Relaxed point defects in Sc3KIn2Se6 (Cmcm)

Each is one defect in a periodic cell, named by the atoms that it adds and removes. Nearby atoms may have rearranged, and its site needn't be the most stable one. Unless it was free, the lattice is the bulk crystal's, which may come from another functional.

In in place of one Sc atom (In13K6Sc17Se36, charge -1, atomic moments summing to 0.6 μB), relaxed in r2SCAN+rVV10:
72
Lattice="-11.7335 0 0 -5.8668 10.1641 0 0 0 -15.2043" pbc="T T T"
In -7.807 0.011 -15.197
Sc -13.688 3.389 -15.182
Sc -5.862 3.392 -15.199
Se -11.738 2.246 -13.67
Se -3.895 2.263 -13.688
Se -5.867 5.639 -13.709
Se -13.7 5.671 -13.685
Se -9.762 5.658 -13.713
Se -15.701 9.009 -13.685
Se -11.671 8.985 -13.669
Se -7.833 9.03 -13.701
Se -7.841 2.337 -13.648
In -9.742 1.114 -11.465
In -7.824 4.576 -11.502
In -13.663 7.947 -11.475
In -9.735 7.868 -11.548
K -5.868 1.122 -11.412
K -11.717 4.53 -11.398
In -3.907 4.516 -11.369
K -5.887 7.891 -11.377
In -1.932 1.128 -11.339
Se -11.73 2.241 -9.133
Se -7.833 2.276 -9.124
Se -3.897 2.269 -9.126
Se -5.857 5.624 -9.109
Se -13.711 5.668 -9.133
Se -9.766 5.656 -9.103
Se -15.628 9.04 -9.114
Se -11.724 9.022 -9.119
Se -7.844 9.052 -9.108
Sc -11.724 0.001 -7.61
Sc -7.817 0.001 -7.609
Sc -3.92 0.004 -7.598
Sc -13.687 3.396 -7.615
Sc -9.771 3.386 -7.611
Sc -5.87 3.385 -7.596
Sc -15.639 6.781 -7.592
Sc -11.737 6.782 -7.614
Sc -7.822 6.769 -7.613
Se -9.759 1.121 -6.094
Se -5.862 1.15 -6.083
Se -1.967 1.125 -6.111
Se -11.732 4.538 -6.106
Se -7.84 4.51 -6.086
Se -3.89 4.506 -6.103
Se -13.698 7.897 -6.088
Se -9.756 7.889 -6.08
Se -5.874 7.926 -6.083
In -9.799 5.63 -3.862
In -7.821 9.06 -3.853
K -11.75 2.273 -3.832
K -5.856 5.639 -3.816
In -15.643 9.045 -3.762
K -11.736 9.045 -3.808
In -7.83 2.246 -3.713
In -3.886 2.27 -3.706
In -13.689 5.625 -3.694
Se -5.787 1.191 -1.569
Se -13.696 7.838 -1.564
Se -1.957 1.144 -1.509
Se -9.819 1.158 -1.524
Se -11.74 4.523 -1.516
Se -7.831 4.504 -1.524
Se -3.898 4.516 -1.496
Se -9.749 7.899 -1.54
Se -5.865 7.927 -1.543
Sc -3.871 0.001 -0.008
Sc -0.008 0.008 -0.006
Sc -9.788 3.395 -0.001
Sc -15.64 6.791 -0.011
Sc -11.719 6.762 -0.019
Sc -7.82 6.777 -0.029

One K vacancy (In32K15Sc48Se96, charge -1), relaxed in r2SCAN+rVV10:
191
Lattice="-11.7335 -13.5522 0 11.7335 -13.5522 0 -11.7335 0 15.2043" pbc="T T T"
Sc 0 -27.087 0.011
Sc -1.949 -23.712 0.012
Sc 1.954 -23.714 0.015
Sc -3.888 -20.342 0.011
Sc 0.001 -20.342 0.014
Sc 3.891 -20.338 0.011
Sc -5.862 -16.946 0.004
Sc -1.957 -16.947 -0.002
Sc 1.957 -16.947 0
Sc 5.862 -16.948 0.003
Sc -7.828 -13.553 0.002
Sc -3.907 -13.556 0.002
Sc 3.91 -13.556 0
Sc 7.831 -13.554 0
Sc -5.871 -10.165 0.002
Sc -1.962 -10.167 0
Sc 1.962 -10.166 0.002
Sc 5.874 -10.164 0.001
Sc -3.913 -6.778 0.005
Sc 0.002 -6.773 0.002
Sc 3.914 -6.777 0.001
Sc -1.964 -3.386 0.004
Sc 1.969 -3.387 0.007
Se -0.001 -24.84 1.524
Se -5.862 -21.48 1.519
Se -1.945 -21.467 1.525
Se 1.949 -21.465 1.525
Se -7.827 -18.068 1.522
Se -3.89 -18.067 1.515
Se -0.001 -18.094 1.509
Se 3.891 -18.067 1.517
Se -9.763 -14.67 1.517
Se -5.866 -14.699 1.519
Se -1.965 -14.68 1.516
Se 1.968 -14.678 1.514
Se 5.867 -14.7 1.516
Se -7.836 -11.29 1.511
Se -3.9 -11.29 1.517
Se -0.001 -11.314 1.516
Se 3.902 -11.29 1.517
Se 7.84 -11.288 1.507
Se -5.873 -7.927 1.52
Se -1.966 -7.902 1.514
Se 1.97 -7.901 1.515
Se -3.903 -4.514 1.519
Se -0.001 -4.53 1.521
Se -1.968 -1.119 1.518
In -1.877 -25.844 3.787
In -3.763 -22.591 3.796
In -1.876 -19.328 3.803
In 1.882 -19.331 3.801
In -9.769 -19.2 3.799
K -5.844 -19.206 3.803
K -11.73 -15.793 3.804
In -7.826 -15.797 3.799
In -3.905 -15.827 3.798
K 0.001 -15.841 3.803
In 3.911 -15.826 3.799
K -5.88 -12.414 3.804
In -1.955 -12.43 3.8
In 1.962 -12.431 3.798
K 5.887 -12.415 3.801
In -9.848 -12.295 3.816
In -7.962 -9.038 3.791
In -3.932 -9.029 3.799
K 0.002 -9.041 3.803
In 3.938 -9.028 3.799
K -5.883 -5.651 3.803
In -1.958 -5.646 3.799
In -3.901 -2.246 3.798
Se -3.893 -24.84 6.093
Se -5.858 -21.48 6.083
Se -1.952 -21.461 6.079
Se -11.731 -18.083 6.081
Se -7.832 -18.062 6.083
Se -3.888 -18.065 6.087
Se 0.003 -18.094 6.093
Se -13.706 -14.666 6.085
Se -9.76 -14.67 6.087
Se -5.863 -14.7 6.086
Se -1.97 -14.675 6.088
Se 1.969 -14.679 6.088
Se 5.869 -14.699 6.083
Se -11.731 -11.286 6.077
Se -7.841 -11.285 6.095
Se -3.897 -11.289 6.087
Se 0.003 -11.314 6.086
Se 3.898 -11.286 6.085
Se -9.784 -7.913 6.078
Se -5.868 -7.927 6.083
Se -1.972 -7.898 6.088
Se 1.97 -7.9 6.089
Se -7.845 -4.512 6.088
Se -3.901 -4.515 6.082
Sc -5.861 -23.717 7.601
Sc -7.817 -20.33 7.596
Sc -3.89 -20.338 7.594
Sc -13.699 -16.938 7.595
Sc -9.769 -16.939 7.6
Sc -5.861 -16.946 7.601
Sc -1.955 -16.946 7.602
Sc 1.958 -16.947 7.606
Sc -15.637 -13.552 7.602
Sc -7.827 -13.553 7.602
Sc -3.908 -13.556 7.604
Sc 0 -13.557 7.604
Sc 3.91 -13.556 7.599
Sc -11.732 -13.534 7.591
Sc -13.686 -10.16 7.587
Sc -9.782 -10.159 7.592
Sc -5.871 -10.163 7.602
Sc -1.959 -10.166 7.6
Sc 1.962 -10.167 7.604
Sc -11.732 -6.79 7.589
Sc -7.842 -6.79 7.59
Sc -3.913 -6.777 7.602
Sc 0 -6.774 7.601
Sc -5.869 -3.394 7.599
Se -7.835 -22.596 9.117
Se -3.891 -22.6 9.119
Se -13.703 -19.206 9.116
Se -9.76 -19.21 9.115
Se -5.865 -19.186 9.119
Se -1.966 -19.21 9.12
Se -15.628 -15.821 9.118
Se -11.736 -15.794 9.111
Se -7.835 -15.819 9.119
Se -3.892 -15.825 9.12
Se -0.001 -15.795 9.125
Se -17.6 -12.408 9.122
Se -13.703 -12.428 9.118
Se -9.761 -12.431 9.118
Se -5.868 -12.408 9.123
Se -1.97 -12.432 9.118
Se 1.975 -12.436 9.118
Se -11.735 -9.02 9.124
Se -7.84 -9.045 9.12
Se -3.894 -9.047 9.116
Se 0 -9.017 9.118
Se -9.763 -5.662 9.12
Se -5.872 -5.634 9.118
Se -7.836 -2.269 9.118
In -7.822 -24.848 11.415
In -13.689 -21.455 11.414
In -9.778 -21.457 11.412
K -5.867 -21.465 11.402
In -15.65 -18.077 11.401
K -11.734 -18.067 11.398
In -7.82 -18.077 11.406
In -3.916 -18.078 11.405
K -17.6 -14.688 11.402
In -13.689 -14.681 11.392
In -9.783 -14.683 11.39
K -5.866 -14.688 11.402
In -1.952 -14.681 11.423
In -15.647 -11.298 11.397
K -11.735 -11.293 11.406
In -7.823 -11.295 11.399
In -3.913 -11.296 11.413
K 0.001 -11.293 11.399
In -13.692 -7.903 11.399
In -9.78 -7.905 11.398
K -5.866 -7.913 11.402
K -11.734 -4.515 11.406
In -7.82 -4.525 11.408
In -9.781 -1.131 11.42
Se -9.764 -25.98 13.689
Se -11.73 -22.572 13.684
Se -7.838 -22.597 13.689
Se -13.698 -19.211 13.687
Se -9.768 -19.209 13.687
Se -5.868 -19.187 13.689
Se -19.566 -15.819 13.689
Se -15.631 -15.821 13.689
Se -11.732 -15.795 13.682
Se -7.835 -15.822 13.688
Se -3.9 -15.819 13.688
Se -17.599 -12.408 13.687
Se -13.702 -12.433 13.69
Se -9.764 -12.432 13.689
Se -5.863 -12.408 13.686
Se -1.967 -12.428 13.688
Se -15.633 -9.042 13.69
Se -11.732 -9.018 13.691
Se -7.832 -9.044 13.691
Se -3.893 -9.044 13.686
Se -13.701 -5.654 13.693
Se -9.764 -5.653 13.69
Se -5.86 -5.634 13.689
Se -11.729 -2.243 13.697
Sc -11.732 -13.557 15.203
